Relaxed point defects in BaSiC3 (P63/mmc)

Each is one defect in a periodic cell, named by the atoms that it adds and removes. Nearby atoms may have rearranged, and its site needn't be the most stable one. Unless it was free, the lattice is the bulk crystal's, which may come from another functional.

O in place of one C atom (Ba16C47OSi16), relaxed in r2SCAN:
80
Lattice="-8.6058 0 0 4.3029 -7.4529 0 0 0 20.3631" pbc="T T T"
C 1.221 -7.211 0.022
C -1.001 -5.998 0.035
C 2.635 -4.715 0.021
C -3.808 -3.471 0.039
C -0.944 -3.493 0.016
C -3.064 -2.233 0.026
C -3.781 -1.005 0.041
C -0.877 -0.963 0.024
C -5.239 -3.487 0.061
C 0.484 -3.511 0.056
C -5.953 -2.256 0.093
C 1.226 -2.277 0.142
C -5.222 -1.026 0.101
C -1.62 -7.268 0.243
C 0.528 -1.063 0.264
O -2.971 -7.417 0.718
Ba -4.179 -5.186 2.614
Ba 0.067 -5.089 2.747
Ba -2.081 -1.359 2.753
Ba -6.349 -1.412 2.882
Si 2.256 -6.347 5.048
Si -2.073 -3.879 5.026
Si -2.062 -6.344 5.116
Si -6.34 -3.902 5.093
Si -4.196 -2.664 5.114
Si 0.082 -2.642 5.148
Si -8.522 -0.136 5.099
Si -4.195 -0.14 5.135
Ba -4.202 -5.116 7.455
Ba 0.099 -5.113 7.454
Ba -6.356 -1.386 7.465
Ba -2.052 -1.385 7.454
C -4.925 -6.307 10.176
C -3.491 -6.307 10.179
C -0.622 -6.306 10.175
C 0.813 -6.307 10.176
C -5.642 -5.064 10.169
C -2.773 -5.064 10.173
C -1.339 -5.064 10.171
C 1.53 -5.064 10.17
C -4.925 -3.823 10.172
C -3.49 -3.822 10.172
C -0.622 -3.822 10.173
C 0.813 -3.822 10.172
C -7.076 -2.58 10.177
C -5.642 -2.58 10.178
C -2.773 -2.58 10.174
C -1.339 -2.58 10.176
C -7.793 -1.338 10.172
C -4.925 -1.338 10.172
C -3.49 -1.338 10.169
C -0.622 -1.338 10.171
C -7.076 -0.096 10.175
C -5.642 -0.096 10.174
C -2.773 -0.096 10.17
C -1.339 -0.096 10.17
Ba -2.043 -6.271 12.889
Ba 2.255 -6.271 12.883
Ba -4.197 -2.538 12.889
Ba 0.103 -2.543 12.894
Si -4.203 -5.003 15.192
Si 0.11 -4.994 15.249
Si -8.506 -0.056 15.227
Si -4.196 -0.058 15.238
Si -6.358 -3.761 15.27
Si -2.044 -3.765 15.284
Si -6.351 -1.303 15.267
Si -2.048 -1.299 15.26
Ba -2.067 -6.249 17.598
Ba 2.28 -6.243 17.573
Ba -4.216 -2.553 17.632
Ba 0.081 -2.474 17.638
C -3.899 -5.842 19.67
C -3.138 -4.7 20.085
C 3.374 -5.923 20.176
C 2.682 -7.184 20.343
C 0.475 -5.994 20.313
C -1.696 -4.741 20.268
C 1.194 -4.742 20.339
C -1.625 -2.238 20.322
